Relaxed structures from a DFT study of the reaction H* + H* → H2(g) (recombinative desorption) at the two atoms of one dimer (Ge-H and Ge-H) on H-covered Ge(001)-2×1, strained by −1.5% in its plane

They can include metastable forms and reference structures, such as a clean host or a free molecule. Learned potentials proposed many of the starting structures, and made any amorphous part.

A slab (Ge112H48), relaxed in r2SCAN+rVV10 with the first 64 atoms held:
160
Lattice="15.761 0 0 0 15.761 0 0 0 25" pbc="T T F"
H 1.97 0.81 6
H 5.91 0.81 6
H 9.851 0.81 6
H 13.791 0.81 6
H 1.97 3.13 6
H 5.91 3.13 6
H 9.851 3.13 6
H 13.791 3.13 6
H 1.97 4.751 6
H 5.91 4.751 6
H 9.851 4.751 6
H 13.791 4.751 6
H 1.97 7.07 6
H 5.91 7.07 6
H 9.851 7.07 6
H 13.791 7.07 6
H 1.97 8.691 6
H 5.91 8.691 6
H 9.851 8.691 6
H 13.791 8.691 6
H 1.97 11.01 6
H 5.91 11.01 6
H 9.851 11.01 6
H 13.791 11.01 6
H 1.97 12.631 6
H 5.91 12.631 6
H 9.851 12.631 6
H 13.791 12.631 6
H 1.97 14.951 6
H 5.91 14.951 6
H 9.851 14.951 6
H 13.791 14.951 6
Ge 1.97 1.97 7.013
Ge 5.91 1.97 7.013
Ge 9.851 1.97 7.013
Ge 13.791 1.97 7.013
Ge 1.97 5.91 7.013
Ge 5.91 5.91 7.013
Ge 9.851 5.91 7.013
Ge 13.791 5.91 7.013
Ge 1.97 9.851 7.013
Ge 5.91 9.851 7.013
Ge 9.851 9.851 7.013
Ge 13.791 9.851 7.013
Ge 1.97 13.791 7.013
Ge 5.91 13.791 7.013
Ge 9.851 13.791 7.013
Ge 13.791 13.791 7.013
Ge 0 1.97 8.442
Ge 3.94 1.97 8.442
Ge 7.88 1.97 8.442
Ge 11.821 1.97 8.442
Ge 0 5.91 8.442
Ge 3.94 5.91 8.442
Ge 7.88 5.91 8.442
Ge 11.821 5.91 8.442
Ge 0 9.851 8.442
Ge 3.94 9.851 8.442
Ge 7.88 9.851 8.442
Ge 11.821 9.851 8.442
Ge 0 13.791 8.442
Ge 3.94 13.791 8.442
Ge 7.88 13.791 8.442
Ge 11.821 13.791 8.442
Ge 3.971 0 9.865
Ge 7.85 0 9.865
Ge 11.851 0 9.865
Ge 15.731 0 9.865
Ge 3.97 3.94 9.865
Ge 7.85 3.94 9.865
Ge 11.851 3.94 9.865
Ge 15.73 3.94 9.865
Ge 3.97 7.88 9.865
Ge 7.85 7.881 9.865
Ge 11.851 7.88 9.865
Ge 15.731 7.881 9.865
Ge 3.97 11.821 9.866
Ge 7.85 11.821 9.865
Ge 11.851 11.82 9.865
Ge 15.73 11.821 9.865
Ge 1.97 0 11.214
Ge 9.85 0 11.214
Ge 1.97 3.94 11.214
Ge 9.85 3.94 11.214
Ge 1.97 7.88 11.214
Ge 9.85 7.881 11.214
Ge 1.97 11.821 11.214
Ge 9.85 11.821 11.214
Ge 5.91 0 11.372
Ge 13.791 0 11.372
Ge 5.91 3.94 11.372
Ge 13.791 3.94 11.372
Ge 5.91 7.88 11.372
Ge 13.791 7.88 11.372
Ge 5.91 11.821 11.372
Ge 13.791 11.821 11.372
Ge 1.97 1.97 12.596
Ge 9.85 1.97 12.596
Ge 1.97 5.91 12.596
Ge 9.85 5.91 12.596
Ge 1.97 9.851 12.596
Ge 9.85 9.851 12.596
Ge 1.97 13.791 12.596
Ge 9.85 13.791 12.596
Ge 5.91 1.97 12.846
Ge 13.791 1.97 12.846
Ge 5.91 5.91 12.846
Ge 13.791 5.91 12.846
Ge 5.91 9.851 12.846
Ge 13.791 9.851 12.846
Ge 5.91 13.791 12.846
Ge 13.791 13.791 12.846
Ge 0.106 1.97 14.159
Ge 3.834 1.97 14.159
Ge 7.987 1.971 14.16
Ge 11.714 1.97 14.159
Ge 0.106 5.91 14.159
Ge 3.833 5.91 14.159
Ge 7.987 5.91 14.159
Ge 11.714 5.91 14.159
Ge 0.106 9.851 14.159
Ge 3.833 9.85 14.159
Ge 7.987 9.851 14.16
Ge 11.714 9.851 14.159
Ge 0.106 13.791 14.159
Ge 3.834 13.791 14.16
Ge 7.987 13.791 14.159
Ge 11.714 13.791 14.159
Ge 0.726 0 15.442
Ge 3.214 0 15.443
Ge 8.607 0 15.443
Ge 11.095 0 15.443
Ge 0.726 3.94 15.442
Ge 3.214 3.94 15.443
Ge 8.607 3.941 15.443
Ge 11.095 3.94 15.443
Ge 0.726 7.88 15.442
Ge 3.214 7.88 15.443
Ge 8.606 7.88 15.443
Ge 11.094 7.881 15.443
Ge 0.726 11.821 15.442
Ge 3.214 11.82 15.443
Ge 8.606 11.821 15.443
Ge 11.094 11.821 15.443
H 0.168 0 16.875
H 3.772 0.001 16.875
H 8.049 -0.001 16.875
H 11.652 0 16.876
H 0.168 3.94 16.875
H 3.771 3.941 16.875
H 8.05 3.94 16.876
H 11.652 3.941 16.875
H 0.168 7.88 16.875
H 3.772 7.881 16.875
H 8.049 7.88 16.875
H 11.652 7.881 16.876
H 0.168 11.82 16.875
H 3.772 11.821 16.875
H 8.049 11.82 16.875
H 11.652 11.821 16.876
